Relaxed structures from a DFT study of Al substituting for Si at the coincidence interface of C54 TiSi2(001) with Si-terminated 3C-SiC(111)

They can include metastable forms and reference structures, such as a clean host or a free molecule. Learned potentials proposed many of the starting structures, and made any amorphous part.

A periodic cell (AlSi63Ti32), relaxed in r2SCAN:
96
Lattice="9.5577 0 0 4.7789 8.228 8.5215 4.7789 -8.228 8.5215" pbc="T T T"
Si 1.721 0.121 1.214
Si 6.512 0.138 1.199
Si 5.307 -1.926 3.318
Si 10.089 -1.928 3.329
Ti 2.926 -0.596 3.334
Ti 7.704 -0.594 3.328
Si 5.325 0.742 3.34
Si 10.096 0.744 3.323
Si 2.921 2.187 3.339
Si 7.705 2.191 3.324
Si 6.5 -3.975 5.445
Si 8.902 2.803 5.45
Si 11.283 -3.982 5.457
Ti 4.115 -2.64 5.453
Ti 8.896 -2.648 5.458
Si 6.505 -1.308 5.453
Si 11.286 -1.313 5.456
Si 4.12 0.136 5.459
Si 8.896 0.133 5.456
Ti 6.513 1.474 5.459
Ti 11.287 1.471 5.459
Si 4.123 2.805 5.457
Si 11.287 4.245 5.454
Si 6.512 4.252 5.453
Si 5.349 -6.061 7.572
Si 10.058 -6.062 7.595
Ti 12.483 -4.711 7.581
Ti 7.704 -4.645 7.582
Si 5.313 -3.367 7.579
Si 10.098 -3.367 7.587
Si 7.704 -1.906 7.583
Si 12.482 -1.925 7.583
Ti 5.314 -0.589 7.582
Ti 10.094 -0.589 7.582
Si 7.705 0.748 7.583
Si 12.484 0.748 7.583
Si 5.315 2.19 7.585
Si 10.092 2.19 7.583
Ti 7.704 3.524 7.582
Ti 12.483 3.522 7.582
Si 5.318 4.857 7.582
Si 10.093 4.858 7.583
Si 7.703 6.287 7.583
Si 12.482 6.303 7.584
Ti 13.679 -6.75 9.714
Si 6.533 -5.446 9.697
Si 11.289 -5.423 9.711
Si 8.906 -3.975 9.722
Si 13.681 -3.982 9.709
Ti 6.513 -2.648 9.71
Ti 11.294 -2.639 9.716
Si 8.905 -1.309 9.712
Si 13.682 -1.314 9.709
Si 6.51 0.133 9.711
Si 11.287 0.136 9.708
Ti 8.896 1.473 9.71
Ti 13.68 1.471 9.71
Si 6.508 2.803 9.715
Si 11.288 2.805 9.708
Si 13.676 4.245 9.713
Si 8.894 4.252 9.713
Ti 6.506 5.582 9.718
Ti 11.284 5.589 9.714
Si 13.676 6.918 9.725
Si 8.882 6.962 9.696
Ti 8.924 -6.74 9.774
Ti 10.097 -4.709 11.848
Ti 14.878 -4.71 11.836
Si 7.708 -3.367 11.843
Si 12.489 -3.371 11.841
Si 10.1 -1.926 11.85
Si 14.875 -1.928 11.837
Ti 7.704 -0.594 11.835
Ti 12.482 -0.596 11.83
Si 10.087 0.741 11.825
Si 14.872 0.743 11.843
Si 7.702 2.191 11.843
Si 12.486 2.187 11.829
Ti 10.09 3.519 11.837
Ti 14.867 3.518 11.848
Si 7.701 4.858 11.846
Si 12.481 4.86 11.844
Ti 11.264 1.487 13.917
Ti 8.903 -2.639 13.977
Ti 13.682 -2.646 13.973
Si 11.307 -1.267 13.99
Si 16.071 -1.309 13.962
Si 8.894 0.138 13.967
Si 13.684 0.122 13.953
Ti 16.067 1.478 13.976
Si 8.901 2.805 13.974
Si 13.656 2.782 13.99
Ti 10.062 -0.612 16.109
Ti 14.904 -0.612 16.097
Si 17.264 0.748 16.104
Al 12.484 0.773 16.105

A periodic cell (AlC28Si69Ti21), relaxed in r2SCAN with the first 23 atoms held:
119
Lattice="7.1153 4.1324 0 -7.1577 4.1324 0 -0.29 -1.2874 25.1803" pbc="T T T"
Si -1.06 2.913 21.237
Si 0.956 5.28 21.221
Si -0.024 -0.039 21.256
Si 2.013 2.316 21.264
Si -4.133 3.515 21.3
Si 4.022 4.667 21.301
Si -2.12 5.855 21.264
C 3.356 1.147 21.791
C 0.277 1.771 21.862
C -2.76 2.281 21.937
C -5.852 2.922 21.937
C 5.426 3.492 21.93
C 2.333 4.121 21.936
C -0.731 4.649 21.858
Ti -1.344 1.059 23.666
Si -1.376 4.418 23.725
Si 1.046 -0.406 23.824
Si 0.933 2.021 23.757
Si 5.71 2.688 23.832
Si -3.173 2.805 23.844
Si 2.775 3.618 23.831
Ti 0.907 5.341 23.764
Ti 3.352 1.139 23.972
Ti 0.069 4.5 0.62
Si -2.317 3.008 0.741
Ti -4.602 4.472 0.74
Ti 4.752 4.516 0.736
Si 0.128 1.759 0.773
Si 2.487 5.969 0.754
Si 0.013 7.238 0.799
Si 2.398 3.076 0.892
Si -2.264 5.924 0.891
Ti 0.107 0.366 2.917
Si -2.224 1.744 2.912
Si 2.497 1.727 2.918
Si -4.72 3.112 2.915
Si 0.045 3.116 2.858
Si 4.827 3.138 2.921
Ti -2.293 4.465 2.908
Ti 2.454 4.528 2.919
Si 0.115 5.876 2.867
Si -1.112 1.037 5.026
Ti -3.464 2.447 5.032
Ti 1.28 2.438 5.016
Si -5.816 3.816 5.043
Si 3.677 3.823 5.039
Si -1.051 3.855 5.027
Si -3.507 5.181 5.044
Ti -1.106 6.563 5.024
Si 1.234 5.18 5.052
Si 1.279 1.017 7.145
Ti -1.083 2.437 7.125
Si 1.319 3.826 7.143
Si 6.091 3.84 7.144
Si 3.635 5.181 7.14
Ti 3.676 2.447 7.186
Si -3.455 3.843 7.174
Si -1.168 5.185 7.169
Ti 1.25 6.569 7.219
Si 0.219 1.864 9.176
Si -2.283 3.073 9.247
Ti 4.85 4.498 9.236
Ti 0.119 4.52 9.265
Si 2.545 5.859 9.3
Si 2.437 3.126 9.35
Ti -4.649 4.509 9.362
Si -2.279 5.959 9.381
Si -0.066 7.23 9.382
Al 0.537 0.556 11.284
Si -2.408 1.671 11.363
Si 2.996 1.974 11.419
Si 0.08 3.148 11.381
Ti -2.207 4.408 11.384
Si -4.423 3.022 11.478
Si 0.145 5.723 11.487
Ti 2.413 4.486 11.577
Ti 5.329 3.258 11.764
Si 0.008 -0.047 13.72
Si 2.035 2.279 13.675
Si -1.056 2.948 13.689
Si 4.059 4.735 13.708
Si -2.126 5.738 13.745
Si -4.14 3.479 13.776
Si 0.913 5.31 13.774
C 0.306 1.737 14.319
C 5.386 3.462 14.254
C 2.329 4.102 14.259
C -2.74 2.331 14.388
C -5.835 2.909 14.42
C -0.723 4.666 14.435
C -3.818 5.245 14.427
Si 0.306 1.728 16.229
Si 5.386 3.485 16.203
Si 2.327 4.093 16.209
Si -2.756 2.318 16.26
Si -5.832 2.91 16.281
Si -0.74 4.672 16.289
Si -3.808 5.261 16.281
C -1.395 1.121 16.84
C 3.69 2.918 16.841
C 1.655 0.547 16.891
C -4.46 1.717 16.863
C 0.637 3.495 16.856
C -2.441 4.084 16.896
C -0.418 6.454 16.872
Si -1.398 1.127 18.743
Si 3.692 2.914 18.749
Si 0.629 3.489 18.744
Si 1.665 0.551 18.773
Si -4.45 1.72 18.757
Si -2.445 4.087 18.771
Si -0.418 6.462 18.753
C -0.034 -0.037 19.376
C 1.988 2.336 19.367
C -1.082 2.898 19.354
C -4.138 3.477 19.391
C 4.028 4.672 19.393
C 0.957 5.27 19.36
C -2.098 5.869 19.368

A periodic cell (AlC28Si69Ti21), relaxed in r2SCAN with the first 23 atoms held:
119
Lattice="7.1153 4.1324 0 -7.1577 4.1324 0 -0.29 -1.2874 25.1803" pbc="T T T"
Si -1.06 2.913 21.237
Si 0.956 5.28 21.221
Si -0.024 -0.039 21.256
Si 2.013 2.316 21.264
Si -4.133 3.515 21.3
Si 4.022 4.667 21.301
Si -2.12 5.855 21.264
C 3.356 1.147 21.791
C 0.277 1.771 21.862
C -2.76 2.281 21.937
C -5.852 2.922 21.937
C 5.426 3.492 21.93
C 2.333 4.121 21.936
C -0.731 4.649 21.858
Ti -1.344 1.059 23.666
Si -1.376 4.418 23.725
Si 1.046 -0.406 23.824
Si 0.933 2.021 23.757
Si 5.71 2.688 23.832
Si -3.173 2.805 23.844
Si 2.775 3.618 23.831
Ti 0.907 5.341 23.764
Ti 3.352 1.139 23.972
Ti 0.055 4.484 0.62
Si -2.329 2.995 0.741
Ti -4.613 4.459 0.741
Ti 4.74 4.502 0.737
Si 0.117 1.747 0.776
Si 2.473 5.956 0.756
Si 0.003 7.225 0.798
Si 2.388 3.061 0.89
Si -2.276 5.911 0.893
Ti 0.081 0.35 2.918
Si -2.247 1.727 2.917
Si 2.471 1.713 2.921
Si -4.741 3.095 2.912
Si 0.02 3.097 2.862
Si 4.801 3.121 2.923
Ti -2.316 4.449 2.911
Ti 2.432 4.509 2.915
Si 0.092 5.858 2.865
Si -1.147 0.996 5.037
Ti -3.5 2.418 5.036
Ti 1.246 2.403 5.025
Si -5.852 3.787 5.033
Si -1.088 3.83 5.037
Si 3.645 3.793 5.042
Si 1.201 5.142 5.039
Ti -1.138 6.531 5.024
Si -3.54 5.155 5.05
Ti -1.121 2.408 7.125
Si 1.273 3.799 7.148
Si 3.589 5.156 7.139
Si 1.254 0.959 7.16
Ti 3.634 2.417 7.194
Si -3.493 3.818 7.183
Si 6.046 3.791 7.157
Si -1.18 5.176 7.203
Ti 1.232 6.525 7.168
Si 0.185 1.794 9.156
Si -2.346 3.015 9.24
Ti 4.76 4.469 9.233
Ti 0.052 4.399 9.309
Si 2.426 5.827 9.313
Si 2.369 3.083 9.355
Ti -4.664 4.502 9.41
Si -2.305 5.936 9.397
Al -0.041 7.186 9.415
Si 0.463 0.566 11.247
Si -2.479 1.62 11.367
Si 3.077 1.99 11.408
Si 0.048 3.044 11.438
Ti -2.261 4.326 11.388
Si -4.461 2.97 11.492
Si 0.084 5.637 11.525
Ti 2.362 4.424 11.632
Ti 5.382 3.281 11.773
Si 0.03 -0.028 13.712
Si 2.044 2.317 13.667
Si -1.028 2.962 13.714
Si 4.08 4.749 13.701
Si -2.105 5.753 13.737
Si -4.127 3.495 13.772
Si 0.919 5.327 13.78
C 0.327 1.744 14.322
C 5.408 3.477 14.25
C 2.346 4.126 14.262
C -2.724 2.348 14.382
C -5.822 2.929 14.414
C -3.807 5.266 14.411
C -0.711 4.68 14.45
Si 0.319 1.734 16.232
Si 5.4 3.496 16.199
Si 2.339 4.105 16.207
Si -2.746 2.329 16.259
Si -5.822 2.924 16.279
Si -0.73 4.684 16.296
Si -3.798 5.274 16.273
C -1.385 1.131 16.838
C 3.701 2.929 16.837
C 1.667 0.557 16.89
C -4.45 1.728 16.86
C 0.648 3.504 16.856
C -2.433 4.096 16.894
C -0.407 6.465 16.874
Si -1.393 1.133 18.742
Si 3.699 2.92 18.747
Si 0.636 3.494 18.744
Si 1.672 0.557 18.773
Si -4.444 1.726 18.756
Si -2.44 4.094 18.771
Si -0.412 6.469 18.754
C -0.028 -0.031 19.375
C 1.994 2.341 19.366
C -1.077 2.904 19.352
C -4.133 3.482 19.391
C 4.033 4.676 19.392
C 0.963 5.275 19.359
C -2.093 5.875 19.367

A periodic cell (AlC28Si69Ti21), relaxed in r2SCAN with the first 23 atoms held:
119
Lattice="7.1153 4.1324 0 -7.1577 4.1324 0 -0.29 -1.2874 25.1803" pbc="T T T"
Si -1.06 2.913 21.237
Si 0.956 5.28 21.221
Si -0.024 -0.039 21.256
Si 2.013 2.316 21.264
Si -4.133 3.515 21.3
Si 4.022 4.667 21.301
Si -2.12 5.855 21.264
C 3.356 1.147 21.791
C 0.277 1.771 21.862
C -2.76 2.281 21.937
C -5.852 2.922 21.937
C 5.426 3.492 21.93
C 2.333 4.121 21.936
C -0.731 4.649 21.858
Ti -1.344 1.059 23.666
Si -1.376 4.418 23.725
Si 1.046 -0.406 23.824
Si 0.933 2.021 23.757
Si 5.71 2.688 23.832
Si -3.173 2.805 23.844
Si 2.775 3.618 23.831
Ti 0.907 5.341 23.764
Ti 3.352 1.139 23.972
Ti 0.061 4.488 0.619
Si -2.324 2.998 0.739
Ti -4.609 4.462 0.74
Ti 4.744 4.505 0.736
Si 0.121 1.748 0.772
Si 2.478 5.958 0.755
Si 0.006 7.227 0.795
Si 2.391 3.065 0.891
Si -2.271 5.914 0.89
Ti 0.096 0.351 2.913
Si -2.238 1.73 2.91
Si 2.485 1.714 2.92
Si -4.732 3.098 2.914
Si 0.035 3.1 2.854
Si 4.814 3.125 2.919
Ti -2.307 4.452 2.906
Ti 2.441 4.515 2.919
Si 0.103 5.862 2.864
Si -1.129 1.01 5.017
Ti -3.481 2.424 5.032
Ti 1.261 2.412 5.017
Si -5.835 3.787 5.039
Si -1.066 3.831 5.018
Si 3.66 3.796 5.04
Si -3.527 5.154 5.05
Si 1.214 5.161 5.049
Ti -1.126 6.537 5.02
Si 1.272 0.982 7.14
Ti -1.107 2.408 7.108
Si 1.285 3.802 7.14
Si 6.068 3.819 7.137
Si 3.603 5.155 7.136
Ti 3.657 2.422 7.193
Si -3.466 3.811 7.188
Si -1.19 5.146 7.164
Ti 1.227 6.541 7.221
Si 0.179 1.779 9.151
Ti 4.795 4.452 9.226
Si -2.257 3.022 9.266
Si 2.356 3.092 9.349
Ti 0.085 4.473 9.271
Si 2.515 5.821 9.306
Ti -4.666 4.47 9.377
Si -2.284 5.91 9.376
Si -0.114 7.188 9.383
Si 0.545 0.405 11.188
Si -2.451 1.629 11.363
Si 3.109 2.016 11.357
Al 0.072 2.937 11.407
Ti -2.258 4.361 11.399
Si -4.439 2.98 11.489
Si 0.128 5.614 11.508
Ti 2.419 4.455 11.614
Ti 5.414 3.271 11.771
Si 0.026 -0.042 13.717
Si 2.028 2.329 13.661
Si -1.063 2.966 13.73
Si 4.082 4.742 13.705
Si -2.109 5.755 13.74
Si -4.135 3.49 13.772
Si 0.918 5.32 13.781
C 0.314 1.74 14.313
C 5.405 3.474 14.259
C 2.344 4.125 14.267
C -2.741 2.342 14.394
C -5.825 2.922 14.418
C -3.82 5.271 14.395
C -0.717 4.684 14.46
Si 0.312 1.731 16.229
Si 5.397 3.494 16.203
Si 2.336 4.103 16.212
Si -2.754 2.327 16.264
Si -5.826 2.92 16.282
Si -0.733 4.685 16.301
Si -3.805 5.276 16.267
C -1.39 1.13 16.84
C 3.697 2.926 16.838
C 1.663 0.557 16.888
C -4.455 1.726 16.866
C 0.644 3.501 16.855
C -2.44 4.096 16.891
C -0.409 6.465 16.879
Si -1.395 1.133 18.743
Si 3.696 2.918 18.748
Si 0.633 3.493 18.744
Si 1.67 0.556 18.772
Si -4.447 1.725 18.758
Si -2.444 4.094 18.77
Si -0.414 6.468 18.757
C -0.03 -0.031 19.376
C 1.992 2.34 19.366
C -1.08 2.904 19.351
C -4.135 3.481 19.391
C 4.031 4.675 19.392
C 0.96 5.274 19.36
C -2.095 5.874 19.368

A periodic cell (AlC28Si69Ti21), relaxed in r2SCAN with the first 23 atoms held:
119
Lattice="7.1153 4.1324 0 -7.1577 4.1324 0 -0.29 -1.2874 25.1803" pbc="T T T"
Si -1.06 2.913 21.237
Si 0.956 5.28 21.221
Si -0.024 -0.039 21.256
Si 2.013 2.316 21.264
Si -4.133 3.515 21.3
Si 4.022 4.667 21.301
Si -2.12 5.855 21.264
C 3.356 1.147 21.791
C 0.277 1.771 21.862
C -2.76 2.281 21.937
C -5.852 2.922 21.937
C 5.426 3.492 21.93
C 2.333 4.121 21.936
C -0.731 4.649 21.858
Ti -1.344 1.059 23.666
Si -1.376 4.418 23.725
Si 1.046 -0.406 23.824
Si 0.933 2.021 23.757
Si 5.71 2.688 23.832
Si -3.173 2.805 23.844
Si 2.775 3.618 23.831
Ti 0.907 5.341 23.764
Ti 3.352 1.139 23.972
Ti 0.062 4.495 0.618
Si -2.323 3.005 0.74
Ti -4.607 4.47 0.741
Ti 4.745 4.512 0.737
Si 0.121 1.757 0.773
Si 2.478 5.965 0.754
Si 0.007 7.234 0.796
Si 2.392 3.072 0.891
Si -2.269 5.922 0.891
Ti 0.088 0.363 2.911
Si -2.244 1.741 2.912
Si 2.479 1.727 2.925
Si -4.736 3.107 2.912
Si 0.029 3.111 2.856
Si 4.803 3.134 2.921
Ti -2.314 4.463 2.908
Ti 2.436 4.524 2.917
Si 0.097 5.872 2.864
Si -1.135 1.027 5.018
Ti -3.488 2.44 5.035
Ti 1.256 2.436 5.025
Si -5.841 3.809 5.029
Si -1.074 3.848 5.022
Si 1.211 5.17 5.046
Ti -1.129 6.553 5.02
Si 3.654 3.824 5.053
Si -3.529 5.173 5.056
Si 1.257 1 7.137
Ti -1.11 2.431 7.112
Si 6.067 3.823 7.136
Si 3.601 5.181 7.147
Ti 3.644 2.44 7.2
Si -3.522 3.812 7.204
Si 1.295 3.851 7.175
Si -1.201 5.163 7.164
Ti 1.207 6.571 7.179
Si 0.186 1.831 9.141
Si -2.334 3.021 9.223
Ti 4.846 4.442 9.231
Ti 0.001 4.423 9.309
Si 2.369 3.112 9.376
Ti -4.711 4.522 9.408
Al 2.432 5.796 9.39
Si -2.301 5.923 9.377
Si -0.072 7.166 9.39
Si 0.435 0.549 11.177
Si -2.555 1.607 11.327
Si 3.119 1.978 11.39
Si 0.057 3.036 11.434
Ti -2.227 4.33 11.368
Si -4.468 3.031 11.539
Si 0.155 5.65 11.514
Ti 2.352 4.349 11.742
Ti 5.421 3.252 11.758
Si 0.026 -0.048 13.706
Si 2.04 2.303 13.668
Si -1.027 2.955 13.708
Si 4.091 4.737 13.704
Si -2.103 5.744 13.732
Si -4.139 3.476 13.795
Si 0.918 5.316 13.798
C 0.324 1.728 14.315
C 5.408 3.464 14.256
C 2.351 4.114 14.264
C -2.722 2.338 14.38
C -5.83 2.916 14.431
C -3.806 5.253 14.402
C -0.713 4.67 14.451
Si 0.318 1.723 16.228
Si 5.4 3.485 16.202
Si 2.34 4.095 16.207
Si -2.743 2.32 16.259
Si -5.826 2.914 16.29
Si -0.73 4.675 16.298
Si -3.798 5.266 16.271
C -1.385 1.122 16.838
C 3.7 2.919 16.837
C 1.668 0.55 16.89
C -4.449 1.719 16.86
C 0.648 3.494 16.853
C -2.434 4.087 16.893
C -0.409 6.455 16.879
Si -1.392 1.128 18.743
Si 3.698 2.914 18.748
Si 0.636 3.489 18.743
Si 1.672 0.553 18.773
Si -4.444 1.721 18.756
Si -2.441 4.089 18.771
Si -0.413 6.463 18.757
C -0.028 -0.035 19.375
C 1.994 2.337 19.366
C -1.077 2.9 19.351
C -4.133 3.477 19.391
C 4.033 4.672 19.392
C 0.963 5.27 19.358
C -2.094 5.87 19.368

A periodic cell (AlC28Si69Ti21), relaxed in r2SCAN with the first 23 atoms held:
119
Lattice="7.1153 4.1324 0 -7.1577 4.1324 0 -0.29 -1.2874 25.1803" pbc="T T T"
Si -1.06 2.913 21.237
Si 0.956 5.28 21.221
Si -0.024 -0.039 21.256
Si 2.013 2.316 21.264
Si -4.133 3.515 21.3
Si 4.022 4.667 21.301
Si -2.12 5.855 21.264
C 3.356 1.147 21.791
C 0.277 1.771 21.862
C -2.76 2.281 21.937
C -5.852 2.922 21.937
C 5.426 3.492 21.93
C 2.333 4.121 21.936
C -0.731 4.649 21.858
Ti -1.344 1.059 23.666
Si -1.376 4.418 23.725
Si 1.046 -0.406 23.824
Si 0.933 2.021 23.757
Si 5.71 2.688 23.832
Si -3.173 2.805 23.844
Si 2.775 3.618 23.831
Ti 0.907 5.341 23.764
Ti 3.352 1.139 23.972
Ti 0.048 4.482 0.624
Si -2.336 2.992 0.739
Ti -4.621 4.458 0.746
Ti 4.734 4.501 0.736
Si 0.11 1.743 0.778
Si 2.467 5.953 0.761
Si -0.006 7.222 0.8
Si 2.379 3.062 0.894
Si -2.283 5.911 0.894
Ti 0.063 0.346 2.922
Si -2.272 1.725 2.914
Si 2.449 1.713 2.927
Si -4.774 3.094 2.921
Si 0.001 3.095 2.861
Si 4.78 3.121 2.924
Ti -2.341 4.449 2.908
Ti 2.404 4.511 2.926
Si 0.071 5.861 2.877
Si -1.174 1.001 5.021
Ti -3.523 2.418 5.034
Ti 1.218 2.406 5.03
Si -1.113 3.824 5.026
Si 3.618 3.789 5.046
Ti -1.165 6.534 5.034
Si -5.873 3.795 5.071
Si 1.173 5.147 5.072
Si -3.57 5.151 5.051
Ti -1.191 2.404 7.097
Si 3.522 5.154 7.128
Si 1.198 0.99 7.175
Ti 3.601 2.413 7.199
Si -3.544 3.801 7.186
Si 1.188 3.77 7.179
Si 6.009 3.834 7.168
Si -1.246 5.137 7.172
Ti 1.147 6.532 7.249
Si -2.377 2.976 9.232
Ti 4.637 4.384 9.217
Al 0 1.69 9.301
Si 2.285 3.041 9.344
Ti 0.004 4.466 9.318
Si 2.416 5.795 9.324
Ti -4.713 4.43 9.401
Si -2.348 5.868 9.372
Si -0.177 7.23 9.435
Si -2.448 1.589 11.341
Si 0.683 0.389 11.357
Si 3.083 1.971 11.37
Ti -2.258 4.312 11.385
Si -4.45 2.941 11.504
Si 0.061 3.071 11.466
Si 0.12 5.656 11.528
Ti 2.372 4.408 11.619
Ti 5.389 3.256 11.724
Si 0.066 -0.03 13.716
Si 2.053 2.301 13.655
Si -1.003 2.95 13.716
Si 4.1 4.739 13.68
Si -2.088 5.755 13.728
Si -4.101 3.492 13.769
Si 0.94 5.321 13.783
C 5.436 3.474 14.236
C 0.344 1.738 14.333
C 2.364 4.113 14.25
C -2.703 2.337 14.372
C -5.797 2.92 14.419
C -0.698 4.675 14.441
C -3.791 5.265 14.403
Si 0.331 1.729 16.236
Si 5.415 3.492 16.193
Si 2.351 4.098 16.2
Si -2.732 2.322 16.252
Si -5.807 2.917 16.281
Si -0.72 4.679 16.291
Si -3.786 5.271 16.267
C -1.374 1.126 16.838
C 3.714 2.924 16.831
C 1.68 0.552 16.89
C -4.437 1.721 16.857
C 0.659 3.501 16.853
C -2.423 4.09 16.888
C -0.395 6.46 16.871
Si -1.387 1.13 18.742
Si 3.706 2.917 18.745
Si 0.643 3.493 18.743
Si 1.68 0.554 18.773
Si -4.437 1.722 18.754
Si -2.434 4.091 18.767
Si -0.405 6.466 18.752
C -0.022 -0.034 19.375
C 2 2.339 19.365
C -1.072 2.902 19.351
C -4.127 3.478 19.39
C 4.038 4.674 19.391
C 0.968 5.273 19.358
C -2.088 5.872 19.366

A periodic cell (AlC28Si69Ti21), relaxed in r2SCAN with the first 23 atoms held:
119
Lattice="7.1153 4.1324 0 -7.1577 4.1324 0 -0.29 -1.2874 25.1803" pbc="T T T"
Si -1.06 2.913 21.237
Si 0.956 5.28 21.221
Si -0.024 -0.039 21.256
Si 2.013 2.316 21.264
Si -4.133 3.515 21.3
Si 4.022 4.667 21.301
Si -2.12 5.855 21.264
C 3.356 1.147 21.791
C 0.277 1.771 21.862
C -2.76 2.281 21.937
C -5.852 2.922 21.937
C 5.426 3.492 21.93
C 2.333 4.121 21.936
C -0.731 4.649 21.858
Ti -1.344 1.059 23.666
Si -1.376 4.418 23.725
Si 1.046 -0.406 23.824
Si 0.933 2.021 23.757
Si 5.71 2.688 23.832
Si -3.173 2.805 23.844
Si 2.775 3.618 23.831
Ti 0.907 5.341 23.764
Ti 3.352 1.139 23.972
Ti 0.071 4.507 0.618
Si -2.314 3.015 0.741
Ti -4.6 4.479 0.74
Ti 4.753 4.523 0.735
Si 0.128 1.766 0.773
Si 2.488 5.976 0.753
Si 0.013 7.246 0.797
Si 2.4 3.083 0.891
Si -2.262 5.932 0.889
Ti 0.106 0.375 2.916
Si 2.494 1.738 2.919
Si -2.228 1.753 2.91
Si -4.721 3.121 2.915
Si 0.044 3.126 2.855
Si 4.823 3.148 2.918
Ti -2.297 4.476 2.906
Ti 2.449 4.539 2.918
Si 0.114 5.886 2.864
Si -1.112 1.052 5.017
Ti -3.463 2.467 5.034
Ti 1.278 2.454 5.017
Si -5.814 3.827 5.044
Si 3.674 3.841 5.037
Si -1.051 3.877 5.016
Si -3.508 5.197 5.046
Ti -1.107 6.579 5.018
Si 1.231 5.202 5.055
Si 1.279 1.035 7.141
Ti -1.096 2.465 7.101
Si 1.322 3.846 7.145
Si 6.091 3.855 7.13
Si 3.631 5.199 7.137
Ti 3.677 2.471 7.182
Si -3.463 3.866 7.187
Si -1.165 5.201 7.166
Ti 1.257 6.585 7.241
Si 0.198 1.911 9.128
Si -2.283 3.101 9.245
Ti 4.878 4.509 9.211
Ti 0.129 4.537 9.277
Si 2.582 5.871 9.347
Si 2.434 3.141 9.356
Ti -4.697 4.536 9.389
Si -2.288 5.969 9.357
Si -0.074 7.22 9.399
Si 0.364 0.61 11.148
Al -2.309 1.723 11.423
Si 3.04 1.996 11.409
Si 0.1 3.139 11.378
Ti -2.191 4.468 11.37
Si -4.402 3.054 11.496
Si 0.186 5.716 11.519
Ti 2.419 4.46 11.622
Ti 5.39 3.219 11.752
Si 0.013 -0.064 13.696
Si 2.04 2.283 13.665
Si -1.059 2.938 13.713
Si 4.067 4.714 13.721
Si -2.119 5.738 13.748
Si -4.142 3.476 13.783
Si 0.922 5.301 13.787
C 0.312 1.72 14.299
C 5.398 3.453 14.265
C 2.335 4.093 14.27
C -2.745 2.323 14.396
C -5.835 2.905 14.42
C -0.72 4.656 14.437
C -3.814 5.243 14.422
Si 0.31 1.715 16.221
Si 5.394 3.477 16.206
Si 2.332 4.085 16.213
Si -2.755 2.311 16.267
Si -5.83 2.905 16.282
Si -0.737 4.664 16.292
Si -3.804 5.257 16.279
C -1.39 1.115 16.839
C 3.695 2.912 16.843
C 1.659 0.542 16.889
C -4.458 1.71 16.865
C 0.64 3.485 16.852
C -2.439 4.079 16.897
C -0.414 6.445 16.875
Si -1.395 1.123 18.743
Si 0.631 3.484 18.743
Si 1.667 0.548 18.772
Si -4.449 1.716 18.758
Si 3.695 2.91 18.75
Si -2.443 4.084 18.773
Si -0.416 6.457 18.755
C -0.032 -0.041 19.376
C 1.99 2.332 19.367
C -1.081 2.895 19.353
C -4.137 3.474 19.391
C 4.03 4.669 19.393
C 0.959 5.265 19.36
C -2.097 5.866 19.369

A slab (AlC28Si69Ti21, net moment 2 μB), relaxed in r2SCAN with the first 23 atoms held:
119
Lattice="7.1153 4.1324 0 -7.1577 4.1324 0 0 0 36.32" pbc="T T F"
Si 2.013 2.316 14.02
Si -1.06 2.913 13.993
Si 0.956 5.28 13.977
Si -2.12 5.855 14.02
Si -0.066 8.226 14.012
Si -4.133 3.515 14.056
Si 4.022 4.667 14.057
C -3.802 5.279 14.547
C 0.277 1.771 14.618
C -0.731 4.649 14.614
C -2.76 2.281 14.693
C 5.426 3.492 14.686
C 2.333 4.121 14.692
C 1.263 7.054 14.693
Ti -1.344 1.059 16.422
Si 0.933 2.021 16.514
Si -1.376 4.418 16.481
Ti 0.907 5.341 16.52
Si -3.173 2.805 16.6
Si 2.775 3.618 16.587
Si -6.112 3.726 16.58
Si -1.448 6.82 16.588
Ti -3.806 5.271 16.728
Al 0.306 1.727 4.825
Si 1.991 2.315 6.493
Si -1.044 2.897 6.494
Si -4.117 3.503 6.493
Si 4.037 4.679 6.496
Si 0.969 5.271 6.494
Si -2.089 5.858 6.492
Si -0.06 8.236 6.494
C -2.753 2.32 7.089
C 5.399 3.498 7.089
C 2.334 4.09 7.087
C -0.729 4.675 7.091
C -3.791 5.275 7.091
C 1.3 7.044 7.091
C 0.308 1.727 7.203
Si 0.305 1.727 9.039
Si -2.755 2.318 8.993
Si 5.394 3.501 8.991
Si 2.331 4.089 8.992
Si -0.732 4.679 8.993
Si -3.793 5.273 8.995
Si 1.301 7.044 8.995
C -1.401 1.134 9.627
C 3.695 2.912 9.611
C 0.63 3.508 9.623
C -2.432 4.092 9.612
C -5.482 4.677 9.633
C 2.664 5.857 9.611
C -0.397 6.453 9.607
Si -1.402 1.133 11.511
Si 3.694 2.908 11.508
Si 0.626 3.499 11.504
Si -2.438 4.093 11.508
Si -5.481 4.68 11.521
Si 2.671 5.859 11.508
Si -0.405 6.46 11.497
C 1.986 2.336 12.121
C -1.083 2.905 12.113
C -4.128 3.48 12.145
C 0.965 5.275 12.118
C -2.09 5.869 12.118
C -0.07 8.229 12.126
C 4.026 4.671 12.153
Ti -0.228 3.203 18.559
Si -0.166 0.466 18.718
Si -2.609 1.713 18.68
Ti -4.898 3.179 18.683
Ti 4.455 3.221 18.677
Si 2.187 4.677 18.695
Si -0.287 5.942 18.738
Si 2.1 1.776 18.828
Si -2.559 4.631 18.829
Si -0.259 1.815 20.806
Ti -2.596 3.168 20.849
Si -0.19 4.582 20.806
Ti 2.151 3.231 20.852
Si -4.965 4.566 20.864
Si 4.584 4.581 20.864
Si 2.086 5.948 20.863
Si -2.636 5.971 20.863
Ti -0.243 7.336 20.864
Ti 0.974 1.141 22.967
Si -1.365 2.535 22.985
Si 3.37 2.525 22.973
Si -3.814 3.868 22.985
Si 0.92 3.869 22.976
Si 5.69 3.873 22.991
Ti -1.412 5.259 22.964
Ti 3.336 5.271 22.988
Si 0.988 6.676 22.992
Ti -1.375 1.127 25.128
Si -3.749 2.532 25.128
Si 0.984 2.536 25.1
Si -6.206 3.878 25.135
Si -1.438 3.873 25.11
Si 3.318 3.876 25.093
Ti -3.796 5.269 25.107
Ti 0.947 5.27 25.107
Si -1.375 6.65 25.109
Si 2.046 1.779 27.225
Ti 4.469 3.15 27.201
Si 2.123 4.571 27.209
Si -2.575 1.77 27.251
Ti -4.917 3.24 27.305
Ti -0.234 3.228 27.268
Si -2.543 4.637 27.256
Si -0.205 6.043 27.252
Si -0.14 0.422 27.367
Si -4.099 5.001 29.215
Ti -2.441 3.129 29.35
Ti 2.276 3.21 29.348
Si 2.478 5.724 29.269
Ti -1.686 6.056 29.305
Si 4.732 4.604 29.4
Si -0.072 1.838 29.485
Si -0.004 4.216 29.749
